Relaxed structures from a DFT study of gaseous SeOF; name: fluorooxoselenium

They can include metastable forms and fragments. An ion may have rearranged or come apart. Learned potentials proposed many of the starting structures.

The neutral form of SeOF (1 F, 1 O and 1 Se atoms, doublet), relaxed in ωB97X-D3(BJ):
3
pbc="F F F"
Se 0.618 -0.272 0.105
O -0.539 -0.959 -0.771
F -0.079 1.232 0.666

The cation of SeOF (1 F, 1 O and 1 Se atoms, charge +1, singlet), relaxed in ωB97X-D3(BJ):
3
pbc="F F F"
Se 0.601 -0.203 0.107
O -0.441 -0.984 -0.735
F -0.16 1.187 0.628

The anion of SeOF (1 F, 1 O and 1 Se atoms, charge -1, singlet), relaxed in ωB97X-D3(BJ):
3
pbc="F F F"
Se 0.657 -0.299 0.074
O -0.591 -0.996 -0.788
F -0.066 1.295 0.714
